Relaxed crystal structures

Mg3Ni3Fe2O9 (P31m), relaxed in r2SCAN+U:
{"group": "P31m", "cell": {"a": 5.146, "c": 7.201}, "sites": [["Fe", "2b", "1/3", "2/3", 0], ["Ni", "3c", 0.6741, 0, 0.3325], ["Mg", "3c", 0.3262, 0, 0.6668], ["O", "3c", 0.3604, 0, 0.1675], ["O", "1a", 0, 0, 0.5048], ["O", "2b", "1/3", "2/3", 0.4996], ["O", "3c", 0.6399, 0, 0.8306]]}

Mg6Ni3Fe2O12 (C2/m), relaxed in r2SCAN+U:
{"group": "C2/m", "cell": {"a": 5.138, "b": 8.899, "c": 9.813, "beta": 100.28}, "sites": [["Fe", "4g", 0, 0.3338, 0], ["Ni", "4i", 0.7541, 0, 0.2492], ["Ni", "2d", 0, 0.5, 0.5], ["Mg", "8j", 0.243, 0.1615, 0.2483], ["Mg", "4h", 0, 0.167, 0.5], ["O", "4i", 0.3992, 0, 0.126], ["O", "8j", 0.8611, 0.181, 0.1259], ["O", "4i", 0.1229, 0, 0.3728], ["O", "8j", 0.125, 0.3324, 0.3754]]}

Mg6Ni3Fe2O12 (C2), relaxed in r2SCAN+U:
{"group": "C2", "cell": {"a": 5.141, "b": 8.896, "c": 9.803, "beta": 99.98}, "sites": [["Fe", "2a", 0, 0.3338, 0], ["Fe", "2a", 0, 0.6685, 0], ["Ni", "4c", 0.2471, 0.1655, 0.2492], ["Ni", "2b", 0, 0.5034, 0.5], ["Mg", "4c", 0.2475, 0.8427, 0.2484], ["Mg", "4c", 0.7582, 0.0037, 0.2487], ["Mg", "2b", 0, 0.171, 0.5], ["Mg", "2b", 0, 0.8322, 0.5], ["O", "4c", 0.4034, 0.0017, 0.1256], ["O", "4c", 0.8607, 0.1828, 0.1261], ["O", "4c", 0.8628, 0.8226, 0.1263], ["O", "4c", 0.1212, 0.0018, 0.373], ["O", "4c", 0.126, 0.3364, 0.3754], ["O", "4c", 0.1281, 0.6697, 0.3752]]}

CuMgNiO3 (Cm), relaxed in r2SCAN+U:
{"group": "Cm", "cell": {"a": 5.349, "b": 2.881, "c": 7.448, "beta": 98.18}, "sites": [["Cu", "2a", 0, 0, 0], ["Ni", "2a", 0.3021, 0, 0.3378], ["Mg", "2a", 0.6965, 0, 0.6639], ["O", "2a", 0.5871, 0, 0.18], ["O", "2a", 0.0019, 0, 0.5016], ["O", "2a", 0.4065, 0, 0.8204]]}

CuMg3Ni2O6 (Cm), relaxed in r2SCAN+U:
{"group": "Cm", "cell": {"a": 15.232, "b": 2.935, "c": 5.237, "beta": 107.61}, "sites": [["Cu", "2a", 0, 0, 0], ["Mg", "2a", 0.5012, 0, 0.5013], ["Ni", "2a", 0.1689, 0, 0.8427], ["Ni", "2a", 0.6667, 0, 0.3431], ["Mg", "2a", 0.3343, 0, 0.6557], ["Mg", "2a", 0.832, 0, 0.1583], ["O", "2a", 0.249, 0, 0.245], ["O", "2a", 0.7536, 0, 0.7553], ["O", "2a", 0.0895, 0, 0.4536], ["O", "2a", 0.5808, 0, 0.9304], ["O", "2a", 0.912, 0, 0.5496], ["O", "2a", 0.4191, 0, 0.072]]}

Mg6Ni3Fe2O12 (C2/m), relaxed in r2SCAN+U:
{"group": "C2/m", "cell": {"a": 10.271, "b": 5.941, "c": 21.657, "beta": 89.78}, "sites": [["Ni", "2a", 0, 0, 0], ["Fe", "4i", 0.6633, 0, 0.0325], ["Ni", "4i", 0.1698, 0, 0.1091], ["Fe", "8j", 0.4125, 0.245, 0.1094], ["Ni", "4i", 0.8332, 0, 0.2203], ["Mg", "4i", 0.3354, 0, 0.224], ["Mg", "8j", 0.0889, 0.255, 0.2186], ["Ni", "4i", 0.5015, 0, 0.3324], ["Mg", "4i", 0.0017, 0, 0.3317], ["Mg", "8j", 0.2511, 0.2503, 0.3326], ["Ni", "4i", 0.1671, 0, 0.4441], ["Mg", "4i", 0.6671, 0, 0.4442], ["Mg", "8j", 0.4172, 0.2502, 0.444], ["O", "4i", 0.3369, 0, 0.0563], ["O", "4i", 0.8397, 0, 0.0583], ["O", "8j", 0.0758, 0.2389, 0.0581], ["O", "4i", 0.0003, 0, 0.1642], ["O", "4i", 0.4922, 0, 0.1656], ["O", "8j", 0.7593, 0.2606, 0.1668], ["O", "4i", 0.1677, 0, 0.2765], ["O", "4i", 0.668, 0, 0.2757], ["O", "8j", 0.4194, 0.2511, 0.2768], ["O", "4i", 0.3342, 0, 0.3882], ["O", "4i", 0.8339, 0, 0.3882], ["O", "8j", 0.0844, 0.2502, 0.3882], ["O", "2c", 0, 0, 0.5], ["O", "2d", 0, 0.5, 0.5], ["O", "4f", 0.25, 0.25, 0.5]]}

Mg6Ni3Fe2O12 (P-3m1), relaxed in r2SCAN+U:
{"group": "P-3m1", "cell": {"a": 5.956, "c": 21.684}, "sites": [["Ni", "1a", 0, 0, 0], ["Mg", "2d", "1/3", "2/3", 0.9668], ["Fe", "6i", 0.1693, 0.8307, 0.1086], ["Ni", "6i", 0.8299, 0.1701, 0.2204], ["Mg", "2d", "1/3", "2/3", 0.2241], ["Mg", "6i", 0.5006, 0.4994, 0.3332], ["Mg", "2c", 0, 0, 0.3306], ["Mg", "6i", 0.1668, 0.8332, 0.4444], ["Ni", "2d", "1/3", "2/3", 0.5563], ["O", "2d", "1/3", "2/3", 0.0601], ["O", "6i", 0.8463, 0.1537, 0.061], ["O", "2c", 0, 0, 0.1669], ["O", "6i", 0.4903, 0.5097, 0.1669], ["O", "6i", 0.1669, 0.8331, 0.2777], ["O", "2d", "1/3", "2/3", 0.7229], ["O", "2d", "1/3", "2/3", 0.3887], ["O", "6i", 0.834, 0.166, 0.388], ["O", "1b", 0, 0, 0.5], ["O", "3f", 0.5, 0, 0.5]]}
